Relaxed point defects in BiCuS2 (Pnma)

Each is one defect in a periodic cell, named by the atoms that it adds and removes. Nearby atoms may have rearranged, and its site needn't be the most stable one. Unless it was free, the lattice is the bulk crystal's, which may come from another functional.

One S vacancy (Bi16Cu16S31, charge +2), loosely relaxed in r2SCAN:
63
Lattice="6.2214 -7.8235 0 6.2214 7.8235 0 0 0 14.4635" pbc="T T T"
Bi 7.797 -2.813 0.733
Bi 1.582 0.863 0.721
Bi 7.681 1.05 0.955
Bi 7.685 4.84 0.956
S 4.029 -2.9 1.402
S 4.023 0.981 1.419
S 10.248 0.976 1.4
S 4.029 4.922 1.42
Cu 4.161 -4.866 2.436
S 0.803 -0.957 2.523
S 7.015 -0.981 2.524
Cu 10.958 -0.954 2.487
Cu 4.727 -0.944 2.489
Cu 4.718 2.962 2.462
S 6.987 2.943 2.684
S 3.912 -4.882 4.626
S 3.911 -0.969 4.627
S 10.126 -0.968 4.622
S 3.867 2.939 4.621
Cu 1.628 -0.982 4.664
Cu 7.841 -0.923 4.664
Cu 7.847 2.962 4.842
Cu 7.949 -4.866 5.309
S 7.093 -2.859 5.738
S 0.88 0.933 5.742
S 7.134 0.97 5.805
S 7.133 4.931 5.803
Bi 4.584 -2.915 6.317
Bi 4.595 0.984 6.319
Bi 10.815 0.978 6.315
Bi 4.591 4.905 6.317
Bi 1.634 -0.987 8.109
Bi 7.854 -0.976 8.111
Bi 7.86 2.927 8.191
Bi 7.88 -4.897 8.252
S 5.328 -0.997 8.637
S 11.549 -0.996 8.64
S 5.328 -4.908 8.67
S 5.318 2.915 8.654
Cu 4.611 -2.963 9.682
Cu 4.61 0.945 9.682
Cu 10.833 0.947 9.683
Cu 4.608 4.86 9.684
S 2.335 -2.909 9.855
S 8.555 -2.9 9.858
S 2.336 0.933 9.864
S 8.557 0.947 9.859
S 5.432 -2.93 11.842
S 5.436 0.956 11.831
S 11.648 0.965 11.844
S 5.441 4.904 11.831
Cu 7.717 -2.961 11.997
Cu 1.49 0.957 11.999
Cu 7.712 0.978 11.975
Cu 7.718 4.859 11.974
S 8.482 -4.903 12.997
S 8.439 2.929 13.04
S 2.186 -0.959 13.143
S 8.407 -1.012 13.134
Bi 4.801 -0.982 13.542
Bi 11.033 -0.986 13.547
Bi 4.793 2.928 13.514
Bi 4.762 -4.894 13.557

One S vacancy (Bi16Cu16S31, charge -2), loosely relaxed in r2SCAN:
63
Lattice="6.2214 -7.8235 0 6.2214 7.8235 0 0 0 14.4635" pbc="T T T"
Bi 7.626 -3.296 0.924
Bi 7.62 0.918 0.895
Bi 1.393 1.381 0.916
Bi 7.624 4.973 0.897
S 4.097 1.034 1.312
S 4.082 4.873 1.322
S 4.007 -2.865 1.383
S 10.232 0.949 1.378
Cu 4.229 -4.867 2.341
Cu 11.006 -1.02 2.434
Cu 4.791 -0.874 2.432
Cu 4.828 2.962 2.421
S 7.047 -1.11 2.577
S 0.823 -0.83 2.572
S 7.119 2.945 2.622
S 4.019 -4.883 4.577
S 3.92 -0.967 4.581
S 10.136 -0.978 4.585
S 3.879 2.941 4.553
Cu 1.63 -1.009 4.7
Cu 7.845 -0.921 4.7
Cu 7.95 2.964 4.752
Cu 7.96 -4.87 5.256
S 7.135 -2.869 5.801
S 0.918 0.937 5.79
S 7.177 0.991 5.825
S 7.174 4.901 5.834
Bi 4.584 -2.918 6.305
Bi 4.616 0.993 6.261
Bi 10.809 0.977 6.306
Bi 4.61 4.892 6.264
Bi 7.882 2.928 8.107
Bi 1.652 -0.991 8.168
Bi 7.876 -0.974 8.163
Bi 7.886 -4.888 8.287
S 5.319 -4.912 8.619
S 5.317 -1.004 8.605
S 11.534 -0.983 8.604
S 5.321 2.92 8.605
Cu 4.599 -2.966 9.695
Cu 4.596 0.947 9.66
Cu 10.818 0.945 9.709
Cu 4.594 4.865 9.666
S 8.531 0.994 9.846
S 8.533 4.856 9.848
S 8.536 -2.898 9.923
S 2.319 0.941 9.919
S 5.421 -6.813 11.85
S 5.398 -2.983 11.845
S 5.406 0.948 11.804
S 5.411 4.915 11.807
Cu 7.698 0.95 11.971
Cu 7.704 4.863 11.98
Cu 7.655 -2.903 12.106
Cu 1.472 0.933 12.108
S 2.237 -1.047 13.012
S 8.46 -0.93 13.017
S 8.384 -4.888 13.143
S 8.192 2.917 13.227
Bi 4.79 -0.989 13.502
Bi 11.019 -0.98 13.502
Bi 4.87 2.927 13.633
Bi 4.726 -4.906 13.688

One Cu vacancy (Bi16Cu15S32, charge -1), loosely relaxed in r2SCAN:
63
Lattice="6.2214 -7.8235 0 6.2214 7.8235 0 0 0 14.4635" pbc="T T T"
Bi 7.696 -2.893 0.874
Bi 1.463 0.96 0.875
Bi 7.691 1.038 0.949
Bi 7.684 4.856 0.95
S 3.979 0.915 1.303
S 3.986 4.97 1.316
S 4.012 -2.93 1.441
S 10.235 1.003 1.433
Cu 4.764 -4.868 2.488
Cu 10.945 -0.957 2.46
Cu 4.725 -0.948 2.462
S 7.052 -4.878 2.576
S 0.784 -0.978 2.617
S 7.007 -0.961 2.617
S 6.989 2.943 2.607
S 3.901 -4.882 4.634
S 3.902 -0.95 4.612
S 10.126 -0.988 4.609
S 3.914 2.939 4.616
Cu 7.852 -4.86 4.748
Cu 7.835 2.964 4.721
Cu 1.619 -0.948 4.77
Cu 7.844 -0.948 4.768
S 7.11 -2.915 5.813
S 0.89 1 5.81
S 7.119 0.996 5.82
S 7.12 4.904 5.82
Bi 4.572 -2.909 6.32
Bi 4.565 1.025 6.317
Bi 10.794 0.972 6.322
Bi 4.563 4.864 6.315
Bi 7.866 -4.896 8.13
Bi 7.857 2.926 8.133
Bi 1.639 -0.986 8.155
Bi 7.862 -0.98 8.155
S 5.321 -4.903 8.624
S 5.335 -0.987 8.68
S 11.558 -1.003 8.681
S 5.33 2.918 8.668
Cu 4.606 -2.963 9.693
Cu 10.829 0.951 9.69
S 8.553 -2.949 9.83
S 2.333 0.984 9.832
Cu 4.617 0.954 9.751
S 8.545 0.98 9.834
Cu 4.616 4.856 9.751
S 8.543 4.878 9.835
S 5.437 -6.839 11.833
S 5.437 -2.943 11.836
S 5.425 1.002 11.915
S 5.431 4.86 11.913
Cu 7.719 -2.968 11.983
Cu 1.496 0.956 11.984
Cu 7.714 0.959 11.991
Cu 7.721 4.859 11.993
S 2.203 -0.995 13.012
S 8.423 -0.99 13.007
S 8.446 2.92 13.039
S 8.444 -4.906 13.05
Bi 4.771 -4.898 13.508
Bi 4.717 -0.959 13.591
Bi 10.936 -1.01 13.592
Bi 4.742 2.932 13.68

One Bi vacancy (Bi15Cu16S32, charge -3), loosely relaxed in r2SCAN:
63
Lattice="6.2214 -7.8235 0 6.2214 7.8235 0 0 0 14.4635" pbc="T T T"
Bi 7.633 0.989 0.949
Bi 7.619 -3.154 1.003
Bi 7.615 5.128 1.007
S 4.247 0.981 1.218
S 3.982 -2.879 1.426
S 10.195 0.987 1.439
S 3.988 4.861 1.427
Cu 4.764 -4.818 2.447
Cu 4.816 -0.939 2.437
Cu 4.812 2.933 2.428
Cu 10.996 -1 2.451
S 7.015 -5.025 2.561
S 7.095 -1.03 2.629
S 0.802 -0.808 2.559
S 7.089 3 2.629
S 3.9 -4.885 4.613
S 3.904 -0.957 4.556
S 10.125 -0.967 4.613
S 3.911 2.934 4.554
Cu 7.833 -4.86 4.672
Cu 1.601 -0.961 4.678
Cu 7.842 -0.964 4.788
Cu 7.837 2.97 4.787
S 7.13 -2.945 5.84
S 0.924 0.992 5.833
S 7.092 0.992 5.819
S 7.127 4.925 5.845
Bi 4.573 -2.903 6.285
Bi 4.541 0.991 6.276
Bi 10.817 0.988 6.331
Bi 4.571 4.881 6.286
Bi 7.877 -4.904 8.137
Bi 1.654 -0.977 8.136
Bi 7.86 -0.985 8.12
Bi 7.861 2.926 8.122
S 5.325 -4.906 8.63
S 5.316 -0.987 8.639
S 11.546 -0.989 8.625
S 5.316 2.912 8.637
Cu 4.601 -2.962 9.715
Cu 4.594 0.95 9.732
Cu 10.82 0.95 9.724
Cu 4.6 4.863 9.709
S 8.533 -2.921 9.827
S 8.53 0.972 9.836
S 8.534 4.871 9.826
S 2.302 0.972 9.868
S 5.422 4.915 11.848
S 5.418 -2.952 11.855
S 5.423 0.971 11.878
S 11.655 0.973 11.865
Cu 7.709 -2.975 11.99
Cu 7.711 0.945 12.004
Cu 7.712 4.869 11.989
Cu 1.495 0.948 12.084
S 8.401 -4.893 13.028
S 2.193 -1.015 13.017
S 8.423 -0.995 13.012
S 8.428 2.91 13.008
Bi 4.735 -4.891 13.567
Bi 10.95 -0.994 13.564
Bi 4.665 2.865 13.649
Bi 4.675 -0.92 13.653

One interstitial S atom (Bi16Cu16S33, charge -2), relaxed in r2SCAN:
65
Lattice="6.2214 -7.8235 0 6.2214 7.8235 0 0 0 14.4635" pbc="T T T"
Bi 1.436 0.911 0.88
Bi 7.655 4.951 0.876
Bi 7.621 -2.994 1.063
Bi 7.608 1.021 1.053
S 4.041 -2.895 1.394
S 4.042 0.939 1.384
S 10.045 1.137 1.689
S 3.84 4.723 1.697
Cu 10.936 -0.962 2.138
Cu 4.721 -0.96 2.507
Cu 4.661 -4.771 2.581
Cu 4.685 2.811 2.591
S 6.928 -5.008 2.695
S 0.817 -0.983 2.679
S 6.995 -0.984 2.717
S 6.947 3.033 2.692
S 10.222 -0.983 4.545
S 3.905 -0.985 4.64
S 3.884 -4.834 4.721
S 3.876 2.862 4.722
Cu 7.81 -4.893 4.807
Cu 1.621 -0.956 4.811
Cu 7.949 -0.956 4.811
Cu 7.823 2.962 4.809
S 7.164 -2.918 5.86
S 0.889 0.976 5.897
S 7.162 0.973 5.863
S 7.111 4.899 5.886
Bi 10.769 0.946 6.315
Bi 4.552 4.911 6.312
Bi 4.613 -2.898 6.393
Bi 4.61 0.932 6.392
Bi 7.931 -4.896 8.139
Bi 1.679 -0.999 8.139
Bi 7.931 2.899 8.139
Bi 7.922 -1.001 8.204
S 5.371 -4.838 8.544
S 5.375 2.845 8.547
S 11.574 -0.997 8.679
S 5.41 -0.996 8.77
Cu 10.875 1.056 9.589
Cu 4.651 4.754 9.592
Cu 4.669 -2.988 9.757
S 2.391 -2.949 9.835
S 2.39 0.958 9.834
Cu 4.669 0.976 9.757
S 8.592 -2.956 9.91
S 8.589 0.964 9.906
S 5.642 -6.488 11.653
S 5.638 4.505 11.657
S 5.395 -3.034 11.931
S 5.39 1.044 11.933
Cu 7.679 -2.988 12.045
Cu 1.619 0.953 12.014
Cu 7.676 0.982 12.041
Cu 7.842 4.85 12.014
Bi 10.56 -0.993 12.187
S 2.324 -1.001 13.048
S 8.478 -4.879 13.089
S 8.479 2.881 13.095
S 8.076 -0.992 13.291
Bi 4.873 -0.999 13.573
Bi 4.768 -5.003 13.681
Bi 4.766 3.011 13.679
S 5.596 6.844 14.35

One interstitial S atom (Bi16Cu16S33, charge -1, atomic moments summing to 0.8 μB), relaxed in r2SCAN:
65
Lattice="6.2214 -7.8235 0 6.2214 7.8235 0 0 0 14.4635" pbc="T T T"
Bi 1.471 0.93 0.906
Bi 7.692 4.932 0.899
Bi 7.598 1.017 1.047
Bi 7.608 -2.989 1.057
S 4.058 -2.903 1.418
S 4.058 0.955 1.415
S 10.061 1.153 1.649
S 3.85 4.712 1.647
Cu 10.926 -0.966 2.097
Cu 4.731 -0.96 2.5
Cu 4.674 -4.779 2.596
Cu 4.697 2.836 2.599
S 6.947 -4.996 2.703
S 0.842 -0.985 2.688
S 7 -0.984 2.711
S 6.965 3.026 2.699
S 10.219 -0.982 4.486
S 3.916 -0.987 4.639
S 3.89 -4.829 4.731
S 3.891 2.86 4.73
Cu 7.831 -4.867 4.811
Cu 1.641 -0.961 4.815
Cu 7.953 -0.954 4.795
Cu 7.831 2.954 4.814
S 7.181 -2.906 5.864
S 0.911 0.986 5.88
S 7.179 0.966 5.865
S 7.128 4.895 5.879
Bi 10.801 0.943 6.281
Bi 4.577 4.913 6.279
Bi 4.633 -2.889 6.394
Bi 4.631 0.92 6.391
Bi 7.915 -4.901 8.143
Bi 7.915 2.901 8.145
Bi 1.667 -0.999 8.153
Bi 7.927 -1.002 8.214
S 5.355 -4.848 8.548
S 5.358 2.851 8.55
S 11.563 -0.999 8.672
S 5.409 -0.999 8.763
Cu 10.876 1.045 9.599
Cu 4.654 4.762 9.601
Cu 4.638 -2.977 9.745
Cu 4.638 0.96 9.745
S 2.365 -2.95 9.842
S 2.365 0.958 9.842
S 8.584 -2.96 9.912
S 8.582 0.965 9.911
S 5.632 -6.545 11.676
S 5.628 4.558 11.68
S 5.383 -3.034 11.91
S 5.378 1.04 11.912
Cu 7.667 -3.002 12.043
Cu 1.618 0.952 12.026
Cu 7.665 0.99 12.04
Cu 7.839 4.849 12.024
Bi 10.482 -0.993 12.22
S 8.472 -4.884 13.097
S 2.314 -1.003 13.056
S 8.474 2.883 13.101
S 8.029 -0.994 13.307
Bi 4.856 -1 13.556
Bi 4.774 -4.995 13.652
Bi 4.773 2.999 13.651
S 5.566 6.846 14.42

One interstitial Cu atom (Bi16Cu17S32, charge +1), relaxed in r2SCAN:
65
Lattice="6.2214 -7.8235 0 6.2214 7.8235 0 0 0 14.4635" pbc="T T T"
Bi 7.729 4.892 0.746
Bi 7.735 0.91 0.8
Bi 1.51 1.053 0.811
Bi 7.641 -2.934 0.942
S 3.997 -2.917 1.381
S 4.006 1.015 1.401
S 10.229 0.97 1.405
S 3.969 4.899 1.403
Cu 4.709 -4.864 2.43
Cu 4.713 -0.946 2.427
Cu 10.902 -0.991 2.498
S 6.968 2.882 2.549
Cu 4.691 3.003 2.505
S 6.989 -4.901 2.589
S 6.992 -0.959 2.585
S 6.963 6.88 2.555
Cu 6.96 4.87 3.562
S 3.891 -0.961 4.59
S 10.083 -0.976 4.636
S 10.101 2.932 4.592
S 3.865 2.957 4.638
Cu 7.805 -4.856 4.743
Cu 7.802 -0.972 4.74
Cu 1.625 -0.856 4.748
Cu 7.838 2.813 4.751
S 7.066 -2.925 5.798
S 7.076 0.945 5.832
S 0.861 1.015 5.817
S 7.05 4.894 5.821
Bi 4.532 -2.923 6.303
Bi 4.535 0.989 6.321
Bi 10.767 0.998 6.319
Bi 4.483 4.905 6.359
Bi 7.831 -4.884 8.144
Bi 7.832 -0.998 8.144
Bi 1.62 -0.955 8.167
Bi 7.84 2.902 8.164
S 5.297 -4.906 8.638
S 5.294 -0.99 8.635
S 11.526 -0.995 8.637
S 5.303 2.92 8.639
Cu 4.605 -2.959 9.68
Cu 10.829 0.95 9.686
Cu 4.606 0.953 9.692
Cu 4.606 4.864 9.697
S 2.323 0.98 9.832
S 8.546 0.969 9.832
S 8.543 4.887 9.826
S 8.545 -2.937 9.852
S 5.443 -2.941 11.831
S 5.43 0.98 11.844
S 11.652 0.962 11.841
S 5.424 4.88 11.849
Cu 7.723 -2.958 12
Cu 1.49 0.95 11.971
Cu 7.711 0.953 11.97
Cu 7.707 4.862 11.959
S 2.218 -1 13.027
S 8.441 2.926 13.027
S 8.433 -4.921 13.053
S 8.43 -0.973 13.06
Bi 4.761 -4.896 13.524
Bi 4.76 -0.994 13.524
Bi 10.979 -0.993 13.554
Bi 4.756 2.927 13.555

One interstitial Bi atom (Bi17Cu16S32, charge +3), relaxed in r2SCAN:
65
Lattice="6.2214 -7.8235 0 6.2214 7.8235 0 0 0 14.4635" pbc="T T T"
Bi 7.791 4.892 0.668
Bi 7.685 0.885 0.766
Bi 1.457 1.083 0.767
Bi 7.633 -2.932 0.931
S 4.041 -2.923 1.347
S 3.974 0.891 1.291
S 10.201 1.08 1.297
S 3.978 4.891 1.36
Cu 4.728 -4.852 2.426
Cu 4.719 -0.974 2.427
Cu 10.891 -0.698 2.427
Cu 4.657 2.694 2.395
S 0.82 -0.923 2.51
S 7.036 2.883 2.509
S 7.002 -4.896 2.578
S 6.996 -0.966 2.573
Bi 5.573 4.897 3.781
S 3.912 -4.871 4.569
S 3.905 -0.986 4.571
Cu 7.806 -4.865 4.722
Cu 7.801 -0.969 4.718
Cu 1.643 -0.909 4.716
S 10.08 -0.947 4.667
S 3.862 2.907 4.66
Cu 7.869 2.892 4.716
S 7.115 -2.927 5.798
S 0.912 0.993 5.794
S 7.136 0.978 5.796
S 7.165 4.885 6.014
Bi 4.587 -2.927 6.269
Bi 4.609 0.918 6.266
Bi 10.829 1.055 6.268
Bi 4.614 4.897 7.025
Bi 7.844 -4.908 8.106
Bi 7.843 -0.972 8.104
Bi 1.734 -0.938 8.192
Bi 7.953 2.886 8.183
S 5.315 -4.908 8.599
S 5.313 -0.989 8.596
S 5.381 2.908 8.736
S 11.607 -0.967 8.753
Cu 4.616 -2.96 9.636
Cu 4.567 0.891 9.691
Cu 10.775 1.028 9.699
S 2.348 -2.94 9.828
S 8.536 -2.937 9.824
Cu 4.597 4.864 9.827
S 8.521 0.945 9.865
S 2.31 1.003 9.87
S 5.458 -2.942 11.772
S 5.444 0.981 11.802
S 11.663 0.962 11.809
S 5.447 4.885 11.912
Cu 7.725 4.863 11.945
Cu 7.721 -2.961 11.963
Cu 7.714 0.947 12.01
Cu 1.493 0.954 12.016
S 8.45 -4.901 13.038
S 2.248 -1.012 12.997
S 8.447 -0.998 13.044
S 8.465 2.933 12.999
Bi 4.796 -4.879 13.468
Bi 4.801 -1.002 13.467
Bi 10.992 -0.937 13.543
Bi 4.775 2.878 13.538

S in place of one Cu atom (Bi16Cu15S33, charge +1), loosely relaxed in r2SCAN:
64
Lattice="6.2214 -7.8235 0 6.2214 7.8235 0 0 0 14.4635" pbc="T T T"
Bi 7.555 -2.879 0.777
Bi 1.39 0.987 0.849
Bi 7.702 4.994 0.788
Bi 7.601 0.942 0.912
S 10.055 -2.664 1.138
S 3.917 0.825 1.255
S 3.953 -2.92 1.407
S 10.118 1.038 1.413
Cu 4.722 -4.866 2.423
Cu 10.877 -0.875 2.443
S 7.003 -4.857 2.55
Cu 4.677 -0.985 2.494
S 6.965 -1.002 2.595
S 6.95 6.858 2.563
S 7.163 2.895 2.862
S 5.168 3.43 2.959
S 3.953 -4.92 4.598
Cu 7.918 -4.914 4.625
S 10.164 -1.011 4.619
Cu 1.63 -0.973 4.701
S 3.919 -1.022 4.655
Cu 7.882 -0.992 4.718
S 4.028 2.867 4.702
Cu 7.945 2.954 5.027
S 7.226 -2.978 5.775
S 1 0.989 5.768
S 7.167 0.906 5.865
S 7.132 4.94 5.864
Bi 4.678 -3.013 6.281
Bi 10.899 0.964 6.268
Bi 4.663 0.789 6.48
Bi 4.618 4.942 6.456
Bi 1.688 -1.02 8.142
Bi 7.911 -1.001 8.14
Bi 7.901 -4.922 8.157
Bi 7.89 2.909 8.187
S 5.344 -4.902 8.602
S 5.348 -0.974 8.623
S 11.577 -1.011 8.645
S 5.342 2.914 8.675
Cu 10.823 0.963 9.635
Cu 4.611 -2.974 9.658
Cu 4.611 0.955 9.746
Cu 4.611 4.853 9.747
S 8.553 -2.958 9.838
S 2.336 0.936 9.849
S 8.557 4.878 9.85
S 8.546 0.946 9.851
S 5.422 -6.815 11.766
S 5.414 -2.922 11.798
S 5.344 1.02 11.92
S 5.369 4.879 11.908
Cu 7.69 -2.961 11.968
Cu 1.468 0.961 11.969
Cu 7.624 0.994 11.972
Cu 7.653 4.821 11.968
S 8.391 -4.905 13.034
S 2.119 -1.054 13.044
S 8.322 -0.934 12.984
S 8.389 2.914 13.022
Bi 4.732 -4.887 13.439
Bi 10.863 -0.94 13.517
Bi 4.689 -0.959 13.581
Bi 4.677 2.958 13.673

S in place of one Bi atom (Bi15Cu16S33, charge +1), loosely relaxed in r2SCAN:
64
Lattice="6.2214 -7.8235 0 6.2214 7.8235 0 0 0 14.4635" pbc="T T T"
Bi 7.729 -2.855 0.739
Bi 7.672 1.079 0.899
Bi 7.74 5.015 0.948
S 4.081 -2.912 1.448
S 10.224 0.959 1.375
S 1.769 1.267 1.44
S 3.98 4.921 1.421
S 3.813 1.111 1.634
Cu 4.815 -4.949 2.413
S 7.15 -4.999 2.548
Cu 10.925 -0.979 2.495
Cu 4.703 -0.903 2.522
S 6.988 -0.937 2.534
Cu 4.69 3.03 2.554
S 6.973 2.976 2.598
S 6.916 6.731 2.675
S 3.919 -4.902 4.543
S 3.871 -0.963 4.635
S 10.084 -0.974 4.638
Cu 1.583 -0.99 4.711
Cu 7.791 -0.958 4.713
S 3.896 2.976 4.695
Cu 7.844 2.962 4.722
Cu 7.831 -4.931 4.753
S 7.09 -2.951 5.703
S 0.888 0.953 5.795
S 7.113 0.989 5.769
S 7.14 4.869 5.876
Bi 4.58 -2.956 6.275
Bi 4.593 0.981 6.344
Bi 10.79 0.998 6.281
Bi 4.602 4.931 6.374
Bi 7.863 -0.989 8.113
Bi 7.867 2.908 8.13
Bi 7.858 -4.932 8.156
Bi 1.66 -0.995 8.168
S 5.324 -1.009 8.624
S 5.327 -4.911 8.667
S 11.572 -1.007 8.685
S 5.337 2.924 8.655
Cu 4.608 -2.965 9.694
Cu 10.834 0.944 9.677
Cu 4.608 0.95 9.671
Cu 4.61 4.866 9.725
S 8.549 -2.945 9.803
S 8.55 0.92 9.822
S 8.549 4.859 9.828
S 2.331 0.974 9.87
S 5.43 -2.91 11.845
S 11.664 0.947 11.832
S 5.445 0.972 11.808
Cu 7.716 -2.947 11.922
S 5.441 4.856 11.866
Cu 7.722 0.942 11.965
Cu 1.502 0.953 12.027
Cu 7.726 4.852 11.967
S 8.391 -4.866 12.997
S 2.18 -1.005 13.022
S 8.457 2.904 12.984
S 8.448 -1.021 13.053
Bi 4.771 -4.934 13.533
Bi 4.701 -0.981 13.493
Bi 4.684 2.907 13.487
Bi 11.025 -0.968 13.573

Cu in place of one S atom (Bi16Cu17S31, charge +1), relaxed in r2SCAN:
64
Lattice="6.2214 -7.8235 0 6.2214 7.8235 0 0 0 14.4635" pbc="T T T"
Bi 7.756 0.988 0.778
Bi 7.626 -2.939 0.927
Bi 7.626 4.913 0.926
Bi 1.755 0.984 0.955
S 3.967 -2.961 1.357
S 10.25 0.994 1.367
S 3.966 4.943 1.362
Cu 4.378 1.004 1.586
Cu 4.729 -4.861 2.463
Cu 10.943 -0.949 2.463
S 7.014 -4.906 2.58
Cu 4.799 -1.299 2.622
S 0.784 -0.949 2.582
S 6.991 -0.927 2.588
S 7.001 2.896 2.589
Cu 4.813 3.306 2.626
S 3.886 -4.878 4.595
S 10.105 -0.976 4.597
S 3.842 -0.942 4.6
S 3.848 2.911 4.597
Cu 7.793 -4.859 4.737
Cu 1.565 -0.963 4.738
Cu 7.83 -0.947 4.749
Cu 7.832 2.963 4.753
S 7.091 -2.917 5.777
S 0.865 0.99 5.789
S 7.109 0.996 5.797
S 7.087 4.902 5.785
Bi 4.567 -2.936 6.311
Bi 4.584 0.986 6.331
Bi 10.778 0.987 6.291
Bi 4.564 4.908 6.311
Bi 7.84 -4.908 8.149
Bi 7.846 -0.989 8.147
Bi 7.848 2.931 8.148
Bi 1.62 -0.976 8.15
S 5.295 -4.889 8.639
S 5.305 -0.997 8.64
S 11.517 -1.013 8.64
S 5.307 2.924 8.641
Cu 4.602 -2.96 9.726
Cu 4.606 0.951 9.701
Cu 10.82 0.95 9.654
Cu 4.602 4.861 9.728
S 8.534 -2.952 9.845
S 8.533 0.973 9.833
S 8.535 4.896 9.845
S 2.318 0.972 9.855
S 11.657 0.972 11.805
S 5.439 -2.912 11.867
S 5.432 0.971 11.855
S 5.442 4.851 11.868
Cu 7.71 -2.956 11.985
Cu 7.717 0.948 11.994
Cu 1.491 0.953 12.024
Cu 7.713 4.855 11.985
S 8.45 -1.002 13.044
S 8.455 2.923 13.039
S 8.414 -4.908 13.078
S 2.196 -0.989 13.075
Bi 4.787 -4.918 13.527
Bi 11.005 -0.967 13.527
Bi 4.72 -0.951 13.574
Bi 4.715 2.89 13.572

Cu in place of one S atom (Bi16Cu17S31, charge +3), loosely relaxed in r2SCAN:
64
Lattice="6.2214 -7.8235 0 6.2214 7.8235 0 0 0 14.4635" pbc="T T T"
Bi 7.813 -2.808 0.721
Bi 1.604 0.895 0.724
Bi 7.775 4.795 0.874
Bi 7.841 1.047 1.05
S 4.104 -2.921 1.408
S 4.049 0.98 1.419
S 4.045 4.86 1.395
S 10.509 1.003 1.495
Cu 11.01 -1.189 2.536
S 0.889 -1.031 2.493
S 7.025 -0.964 2.517
Cu 4.73 -0.947 2.486
Cu 4.711 2.931 2.499
Cu 4.336 -4.825 2.553
S 6.987 2.938 2.666
Cu 5.75 -6.831 3.277
S 10.075 -0.951 4.627
S 3.921 -0.936 4.629
S 3.853 2.981 4.634
Cu 1.661 -1.029 4.724
Cu 7.785 -0.874 4.664
S 10.011 3.018 4.697
Cu 7.722 2.975 4.848
S 6.907 -6.757 5.218
Cu 7.898 -4.777 5.208
S 7.088 -2.796 5.78
S 7.098 4.953 5.838
S 7.096 0.998 5.85
Bi 4.546 1.024 6.334
Bi 10.756 1.037 6.333
Bi 4.565 4.947 6.337
Bi 4.574 -2.841 6.371
Bi 7.861 -0.953 8.129
Bi 1.633 -0.986 8.177
Bi 7.844 2.921 8.193
Bi 7.877 -4.883 8.271
S 5.334 -4.926 8.646
S 5.339 -0.979 8.65
S 11.547 -0.962 8.621
S 5.319 2.926 8.658
Cu 4.627 -2.957 9.659
Cu 4.609 0.953 9.692
Cu 10.828 0.951 9.715
Cu 4.62 4.881 9.674
S 2.358 -2.882 9.833
S 8.568 -2.914 9.835
S 2.338 0.955 9.89
S 8.553 0.963 9.882
S 5.441 -2.914 11.818
S 5.472 0.952 11.833
S 5.46 4.881 11.814
S 11.66 0.946 11.853
Cu 7.74 4.856 11.947
Cu 7.716 -2.968 11.978
Cu 1.496 0.962 12.035
Cu 7.746 0.972 12.033
S 8.513 -4.894 13.013
S 8.505 2.936 13.022
S 2.228 -0.974 13.118
S 8.458 -1.037 13.137
Bi 4.828 -4.867 13.518
Bi 4.839 -0.972 13.537
Bi 11.079 -1.033 13.523
Bi 4.836 2.908 13.517

Cu in place of one Bi atom (Bi15Cu17S32, charge -2), loosely relaxed in r2SCAN:
64
Lattice="6.2214 -7.8235 0 6.2214 7.8235 0 0 0 14.4635" pbc="T T T"
Bi 7.676 -3.094 0.944
Bi 7.65 0.988 0.929
Bi 7.67 5.07 0.947
S 4.021 0.985 1.33
S 4.005 -2.889 1.437
S 10.197 0.996 1.433
S 4.011 4.869 1.446
Cu 1.911 1.011 2
Cu 4.797 -0.911 2.431
Cu 4.792 2.902 2.434
Cu 4.724 -4.856 2.458
Cu 10.949 -0.953 2.457
S 6.999 -4.98 2.566
S 7.071 -1.023 2.61
S 0.785 -0.839 2.555
S 7.066 2.991 2.612
S 3.903 -4.889 4.626
S 3.914 -0.972 4.583
S 10.126 -0.966 4.626
S 3.909 2.942 4.585
Cu 7.831 -4.862 4.703
Cu 1.615 -0.944 4.695
Cu 7.841 -0.95 4.772
Cu 7.839 2.968 4.773
S 7.128 -2.93 5.827
S 0.921 0.993 5.837
S 7.096 0.996 5.815
S 7.129 4.925 5.825
Bi 4.58 -2.916 6.316
Bi 4.55 0.987 6.302
Bi 10.813 0.985 6.34
Bi 4.582 4.887 6.317
Bi 7.863 -0.981 8.137
Bi 7.863 2.923 8.14
Bi 7.877 -4.904 8.164
Bi 1.656 -0.98 8.162
S 5.334 -4.901 8.662
S 5.323 -0.994 8.654
S 11.556 -1 8.66
S 5.323 2.916 8.655
Cu 4.607 -2.961 9.74
Cu 4.601 0.947 9.736
Cu 10.824 0.947 9.718
Cu 4.605 4.858 9.738
S 8.538 -2.921 9.842
S 8.535 0.971 9.844
S 8.539 4.866 9.843
S 2.313 0.97 9.877
S 5.426 -2.929 11.889
S 5.43 0.972 11.886
S 11.659 0.973 11.865
S 5.424 4.879 11.887
Cu 7.716 -2.975 12.003
Cu 7.716 0.945 12.011
Cu 7.714 4.864 12.002
Cu 1.495 0.949 12.078
S 2.189 -1.015 13.034
S 8.44 -0.997 13.031
S 8.443 2.912 13.027
S 8.398 -4.895 13.05
Bi 4.754 -4.9 13.563
Bi 10.971 -0.981 13.563
Bi 4.679 -0.933 13.623
Bi 4.668 2.874 13.625
